Relaxed surfaces of MnCr2O4 (Fd-3m)

Miller indices refer to the conventional cell with roughly a = 8.4 Å. A slab's termination, or an adsorbate's site, needn't be the most stable one. Unless it was free, the lattice is the bulk crystal's, which may come from another functional.

A (100) slab with H added as an adsorbate (16 Cr, 1 H, 8 Mn and 32 O atoms, net moment 9 μB), relaxed in r2SCAN with the first 29 atoms held:
57
Lattice="8.4159 0 0 0 8.4159 0 0 0 22.6959" pbc="T T F"
O 1.961 2.189 6.799
O 4.232 8.346 6.799
O 0.12 4.03 6.863
O 6.073 6.505 6.863
Mn 2.044 0.005 7.047
Mn 4.149 2.114 7.046
Cr 8.372 2.147 7.045
Cr 2.005 4.196 7.024
O 4.005 4.297 7.036
O 2.187 6.238 7.036
Cr 4.187 6.339 7.024
Cr 6.236 8.387 7.045
O 8.274 0.147 7.067
O 6.334 1.971 7.067
Mn 7.304 5.267 7.807
O 6.364 0.14 8.939
O 8.244 1.978 8.94
O 2.169 4.319 8.92
O 4.023 6.215 8.92
Cr 4.171 4.235 9.04
Cr 2.021 6.299 9.04
Cr 6.265 2.141 9.068
O 4.295 2.27 9.114
O 6.157 4.133 9.14
O 0.035 6.401 9.14
O 1.897 8.264 9.115
Cr 8.343 8.394 9.068
Mn 0.992 3.149 10.081
Mn 5.2 7.385 10.081
O 6.12 2.279 11.021
O 4.248 4.141 11.026
O 1.958 6.402 11.022
Cr 4.142 2.152 11.102
Cr 6.253 4.245 11.079
O 8.191 4.314 11.141
Cr 8.386 6.255 11.129
O 0.102 8.259 11.082
Cr 2.072 8.397 11.085
O 4.06 0.151 11.22
O 2.174 1.975 11.235
O 6.38 6.215 11.243
Mn 3.065 5.266 12.348
Mn 6.612 1.791 12.877
O 2.214 0.124 13.104
O 4.122 1.996 13.089
Cr 2.079 2.155 13.137
Cr 6.219 6.413 13.126
Cr 4.188 8.412 13.115
O 6.284 4.325 13.186
O 8.201 6.224 13.158
Mn 0.196 8.233 13.212
O 4.335 6.507 13.283
O 0.115 2.054 13.445
O 1.934 4.004 13.369
Cr 0.013 4.164 13.426
O 6.178 8.31 13.371
H 5.481 3.971 13.6

A (100) slab with H added as an adsorbate (16 Cr, 1 H, 8 Mn and 32 O atoms, net moment 9 μB), relaxed in r2SCAN with the first 29 atoms held:
57
Lattice="8.4159 0 0 0 8.4159 0 0 0 22.6959" pbc="T T F"
O 1.961 2.189 6.799
O 4.232 8.346 6.799
O 0.12 4.03 6.863
O 6.073 6.505 6.863
Mn 2.044 0.005 7.047
Mn 4.149 2.114 7.046
Cr 8.372 2.147 7.045
Cr 2.005 4.196 7.024
O 4.005 4.297 7.036
O 2.187 6.238 7.036
Cr 4.187 6.339 7.024
Cr 6.236 8.387 7.045
O 8.274 0.147 7.067
O 6.334 1.971 7.067
Mn 7.304 5.267 7.807
O 6.364 0.14 8.939
O 8.244 1.978 8.94
O 2.169 4.319 8.92
O 4.023 6.215 8.92
Cr 4.171 4.235 9.04
Cr 2.021 6.299 9.04
Cr 6.265 2.141 9.068
O 4.295 2.27 9.114
O 6.157 4.133 9.14
O 0.035 6.401 9.14
O 1.897 8.264 9.115
Cr 8.343 8.394 9.068
Mn 0.992 3.149 10.081
Mn 5.2 7.385 10.081
O 4.242 4.134 11.029
O 1.935 6.398 11.025
Cr 2.053 0.019 11.094
O 2.162 1.971 11.119
Cr 4.098 2.137 11.088
O 6.113 2.268 11.056
Cr 6.226 4.227 11.128
Cr 8.378 6.298 11.101
O 0.071 8.269 11.054
O 4.033 0.132 11.229
O 6.376 6.209 11.243
O 8.23 4.31 11.269
Mn 3.064 5.245 12.355
O 2.116 0.135 13.107
O 4.089 1.95 13.106
Mn 6.126 2.117 13.102
O 6.404 4.295 13.142
O 8.212 6.236 13.131
Cr 6.188 6.335 13.133
Mn 8.397 8.313 13.105
Cr 4.15 8.368 13.119
Cr 0.004 4.303 13.164
O 4.317 6.485 13.298
Cr 2.111 2.143 13.364
O 1.833 4.093 13.414
O 6.186 8.331 13.367
O 8.355 2.17 13.691
H 8.364 2.166 14.658

A (100) slab with H added as an adsorbate (16 Cr, 1 H, 8 Mn and 32 O atoms, net moment 7 μB), relaxed in r2SCAN with the first 29 atoms held:
57
Lattice="8.4159 0 0 0 8.4159 0 0 0 22.6959" pbc="T T F"
O 1.961 2.189 6.799
O 4.232 8.346 6.799
O 0.12 4.03 6.863
O 6.073 6.505 6.863
Mn 2.044 0.005 7.047
Mn 4.149 2.114 7.046
Cr 8.372 2.147 7.045
Cr 2.005 4.196 7.024
O 4.005 4.297 7.036
O 2.187 6.238 7.036
Cr 4.187 6.339 7.024
Cr 6.236 8.387 7.045
O 8.274 0.147 7.067
O 6.334 1.971 7.067
Mn 7.304 5.267 7.807
O 6.364 0.14 8.939
O 8.244 1.978 8.94
O 2.169 4.319 8.92
O 4.023 6.215 8.92
Cr 4.171 4.235 9.04
Cr 2.021 6.299 9.04
Cr 6.265 2.141 9.068
O 4.295 2.27 9.114
O 6.157 4.133 9.14
O 0.035 6.401 9.14
O 1.897 8.264 9.115
Cr 8.343 8.394 9.068
Mn 0.992 3.149 10.081
Mn 5.2 7.385 10.081
O 6.096 2.279 11.049
O 4.233 4.133 11.022
O 1.944 6.401 11.025
O 0.084 8.267 11.05
Cr 4.134 2.141 11.089
Cr 6.223 4.264 11.126
Cr 8.348 6.299 11.114
Cr 2.048 8.391 11.095
O 4.028 0.136 11.219
O 2.152 1.976 11.224
O 8.225 4.314 11.243
O 6.389 6.215 11.214
Mn 3.074 5.247 12.32
Mn 8.328 0.006 13.113
O 2.129 0.141 13.095
O 4.058 1.956 13.1
Cr 2.015 2.144 13.117
Mn 6.25 2.132 13.121
Cr 8.373 4.202 13.138
O 6.377 4.29 13.114
O 8.166 6.236 13.088
Cr 4.183 8.404 13.097
O 4.404 6.5 13.219
O 1.852 4.034 13.281
Cr 6.199 6.322 13.323
O 6.149 8.373 13.338
O 0.022 2.193 13.362
H 6.474 6.242 14.907

A (100) slab with H added as an adsorbate (16 Cr, 1 H, 8 Mn and 32 O atoms, net moment 9 μB), relaxed in r2SCAN with the first 29 atoms held:
57
Lattice="8.4159 0 0 0 8.4159 0 0 0 22.6959" pbc="T T F"
O 1.961 2.189 6.799
O 4.232 8.346 6.799
O 0.12 4.03 6.863
O 6.073 6.505 6.863
Mn 2.044 0.005 7.047
Mn 4.149 2.114 7.046
Cr 8.372 2.147 7.045
Cr 2.005 4.196 7.024
O 4.005 4.297 7.036
O 2.187 6.238 7.036
Cr 4.187 6.339 7.024
Cr 6.236 8.387 7.045
O 8.274 0.147 7.067
O 6.334 1.971 7.067
Mn 7.304 5.267 7.807
O 6.364 0.14 8.939
O 8.244 1.978 8.94
O 2.169 4.319 8.92
O 4.023 6.215 8.92
Cr 4.171 4.235 9.04
Cr 2.021 6.299 9.04
Cr 6.265 2.141 9.068
O 4.295 2.27 9.114
O 6.157 4.133 9.14
O 0.035 6.401 9.14
O 1.897 8.264 9.115
Cr 8.343 8.394 9.068
Mn 0.992 3.149 10.081
Mn 5.2 7.385 10.081
O 4.241 4.135 11.019
O 1.947 6.402 11.022
O 0.086 8.265 11.039
Cr 4.133 2.141 11.09
O 6.105 2.269 11.099
Cr 6.229 4.237 11.118
Cr 8.378 6.301 11.121
Cr 2.054 8.395 11.093
O 4.029 0.141 11.215
O 2.157 1.979 11.213
O 8.23 4.325 11.235
O 6.376 6.214 11.232
Mn 3.091 5.272 12.355
Mn 8.316 0.044 13.093
O 2.122 0.16 13.089
O 4.077 1.983 13.072
Cr 2.016 2.152 13.103
Cr 8.386 4.198 13.129
O 6.383 4.284 13.102
O 8.199 6.24 13.12
Cr 6.207 6.35 13.123
Cr 4.161 8.396 13.109
Mn 6.189 2.175 13.189
O 0.007 2.196 13.293
O 1.854 4.032 13.287
O 4.325 6.515 13.287
O 6.161 8.363 13.29
H 6.154 2.2 14.77

A (100) slab with H2O added as an adsorbate (16 Cr, 2 H, 8 Mn and 33 O atoms, net moment 8 μB), relaxed in r2SCAN with the first 29 atoms held:
59
Lattice="8.4159 0 0 0 8.4159 0 0 0 22.6959" pbc="T T F"
O 1.961 2.189 6.799
O 4.232 8.346 6.799
O 0.12 4.03 6.863
O 6.073 6.505 6.863
Mn 2.044 0.005 7.047
Mn 4.149 2.114 7.046
Cr 8.372 2.147 7.045
Cr 2.005 4.196 7.024
O 4.005 4.297 7.036
O 2.187 6.238 7.036
Cr 4.187 6.339 7.024
Cr 6.236 8.387 7.045
O 8.274 0.147 7.067
O 6.334 1.971 7.067
Mn 7.304 5.267 7.807
O 6.364 0.14 8.939
O 8.244 1.978 8.94
O 2.169 4.319 8.92
O 4.023 6.215 8.92
Cr 4.171 4.235 9.04
Cr 2.021 6.299 9.04
Cr 6.265 2.141 9.068
O 4.295 2.27 9.114
O 6.157 4.133 9.14
O 0.035 6.401 9.14
O 1.897 8.264 9.115
Cr 8.343 8.394 9.068
Mn 0.992 3.149 10.081
Mn 5.2 7.385 10.081
O 6.103 2.271 11.046
O 4.241 4.135 11.018
O 1.95 6.399 11.022
Cr 4.133 2.143 11.086
Cr 6.226 4.236 11.116
Cr 8.38 6.299 11.126
O 0.091 8.26 11.063
Cr 2.057 8.392 11.097
O 4.038 0.147 11.209
O 2.156 1.978 11.223
O 8.224 4.316 11.229
O 6.377 6.215 11.243
Mn 3.097 5.265 12.346
O 2.174 0.154 13.098
O 4.073 1.985 13.089
Mn 6.216 2.148 13.123
Cr 2.036 2.155 13.115
Cr 8.385 4.175 13.122
O 6.379 4.289 13.12
O 8.206 6.186 13.13
Cr 6.204 6.329 13.137
Cr 4.184 8.396 13.101
Mn 8.284 0.08 13.16
O 0.026 2.202 13.35
O 1.86 4.035 13.292
O 4.321 6.509 13.292
O 6.156 8.342 13.351
H 0.451 6.852 14.843
H 1.522 7.911 14.869
O 0.628 7.737 15.209

A (100) slab (16 Cr, 8 Mn and 32 O atoms, net moment 8 μB), relaxed in r2SCAN with the first 29 atoms held:
56
Lattice="8.4159 0 0 0 8.4159 0 0 0 22.6959" pbc="T T F"
O 1.961 2.189 6.799
O 4.232 8.346 6.799
O 0.12 4.03 6.863
O 6.073 6.505 6.863
Mn 2.044 0.005 7.047
Mn 4.149 2.114 7.046
Cr 8.372 2.147 7.045
Cr 2.005 4.196 7.024
O 4.005 4.297 7.036
O 2.187 6.238 7.036
Cr 4.187 6.339 7.024
Cr 6.236 8.387 7.045
O 8.274 0.147 7.067
O 6.334 1.971 7.067
Mn 7.304 5.267 7.807
O 6.364 0.14 8.939
O 8.244 1.978 8.94
O 2.169 4.319 8.92
O 4.023 6.215 8.92
Cr 4.171 4.235 9.04
Cr 2.021 6.299 9.04
Cr 6.265 2.141 9.068
O 4.295 2.27 9.114
O 6.157 4.133 9.14
O 0.035 6.401 9.14
O 1.897 8.264 9.115
Cr 8.343 8.394 9.068
Mn 0.992 3.149 10.081
Mn 5.2 7.385 10.081
O 6.105 2.27 11.048
O 4.243 4.133 11.022
O 1.949 6.401 11.022
O 0.087 8.264 11.048
Cr 4.135 2.14 11.094
Cr 6.229 4.235 11.123
Cr 8.379 6.299 11.123
Cr 2.057 8.394 11.094
O 4.036 0.14 11.223
O 2.156 1.978 11.222
O 8.231 4.319 11.242
O 6.377 6.215 11.242
Mn 3.096 5.266 12.356
Mn 8.357 0.004 13.116
O 2.125 0.148 13.095
O 4.066 1.972 13.094
Cr 2.027 2.148 13.117
Mn 6.251 2.115 13.116
Cr 8.394 4.196 13.138
O 6.394 4.297 13.126
O 8.212 6.238 13.126
Cr 6.212 6.339 13.137
Cr 4.164 8.388 13.118
O 1.864 4.03 13.298
O 4.327 6.505 13.298
O 0.023 2.188 13.363
O 6.169 8.346 13.363

A (100) slab (16 Cr, 8 Mn and 32 O atoms, net moment 8 μB), relaxed in HSE06+D4 with the first 29 atoms held:
56
Lattice="8.4159 0 0 0 8.4159 0 0 0 22.6959" pbc="T T F"
O 1.961 2.189 6.799
O 4.232 8.346 6.799
O 0.12 4.03 6.863
O 6.073 6.505 6.863
Mn 2.044 0.005 7.047
Mn 4.149 2.114 7.046
Cr 8.372 2.147 7.045
Cr 2.005 4.196 7.024
O 4.005 4.297 7.036
O 2.187 6.238 7.036
Cr 4.187 6.339 7.024
Cr 6.236 8.387 7.045
O 8.274 0.147 7.067
O 6.334 1.971 7.067
Mn 7.304 5.267 7.807
O 6.364 0.14 8.939
O 8.244 1.978 8.94
O 2.169 4.319 8.92
O 4.023 6.215 8.92
Cr 4.171 4.235 9.04
Cr 2.021 6.299 9.04
Cr 6.265 2.141 9.068
O 4.295 2.27 9.114
O 6.157 4.133 9.14
O 0.035 6.401 9.14
O 1.897 8.264 9.115
Cr 8.343 8.394 9.068
Mn 0.992 3.149 10.081
Mn 5.2 7.385 10.081
O 4.258 4.11 11.05
Cr 2.054 0.008 11.136
Cr 4.138 2.11 11.136
O 6.106 2.263 11.073
O 1.935 6.425 11.05
O 0.088 8.271 11.074
Cr 6.251 4.23 11.17
Cr 8.358 6.305 11.17
O 4.032 0.126 11.265
O 2.161 1.993 11.264
O 8.245 4.323 11.297
O 6.363 6.211 11.296
Mn 3.097 5.267 12.36
O 2.125 0.168 13.127
O 4.067 1.951 13.127
Mn 8.344 0.024 13.168
Mn 6.264 2.096 13.167
Cr 2.034 2.161 13.154
Cr 8.412 4.199 13.191
O 6.415 4.295 13.169
O 8.193 6.241 13.169
Cr 6.196 6.336 13.191
Cr 4.159 8.374 13.155
O 0.038 2.203 13.422
O 1.87 4.031 13.351
O 4.323 6.504 13.351
O 6.155 8.332 13.422

A (100) slab with H2O added as an adsorbate (16 Cr, 2 H, 8 Mn and 33 O atoms, net moment 8 μB), relaxed in HSE06+D4 with the first 29 atoms held:
59
Lattice="8.4159 0 0 0 8.4159 0 0 0 22.6959" pbc="T T F"
O 1.961 2.189 6.799
O 4.232 8.346 6.799
O 0.12 4.03 6.863
O 6.073 6.505 6.863
Mn 2.044 0.005 7.047
Mn 4.149 2.114 7.046
Cr 8.372 2.147 7.045
Cr 2.005 4.196 7.024
O 4.005 4.297 7.036
O 2.187 6.238 7.036
Cr 4.187 6.339 7.024
Cr 6.236 8.387 7.045
O 8.274 0.147 7.067
O 6.334 1.971 7.067
Mn 7.304 5.267 7.807
O 6.364 0.14 8.939
O 8.244 1.978 8.94
O 2.169 4.319 8.92
O 4.023 6.215 8.92
Cr 4.171 4.235 9.04
Cr 2.021 6.299 9.04
Cr 6.265 2.141 9.068
O 4.295 2.27 9.114
O 6.157 4.133 9.14
O 0.035 6.401 9.14
O 1.897 8.264 9.115
Cr 8.343 8.394 9.068
Mn 0.992 3.149 10.081
Mn 5.2 7.385 10.081
O 4.26 4.112 11.05
Cr 2.047 0 11.143
Cr 4.131 2.104 11.127
O 6.103 2.269 11.073
O 1.934 6.424 11.056
O 0.088 8.27 11.082
O 4.025 0.127 11.248
Cr 6.261 4.239 11.16
Cr 8.367 6.315 11.177
O 2.156 1.983 11.263
O 8.248 4.332 11.276
O 6.375 6.221 11.293
Mn 3.103 5.265 12.346
O 2.17 0.167 13.125
O 4.073 1.956 13.118
Cr 2.041 2.163 13.149
Cr 4.175 8.375 13.133
Mn 8.28 0.107 13.181
Mn 6.227 2.126 13.187
Cr 8.413 4.184 13.165
O 6.412 4.288 13.157
O 8.199 6.191 13.169
Cr 6.2 6.334 13.182
O 1.875 4.032 13.337
O 4.326 6.503 13.338
O 0.046 2.219 13.393
O 6.141 8.332 13.393
H 0.431 6.857 14.792
H 1.511 7.9 14.887
O 0.612 7.722 15.202
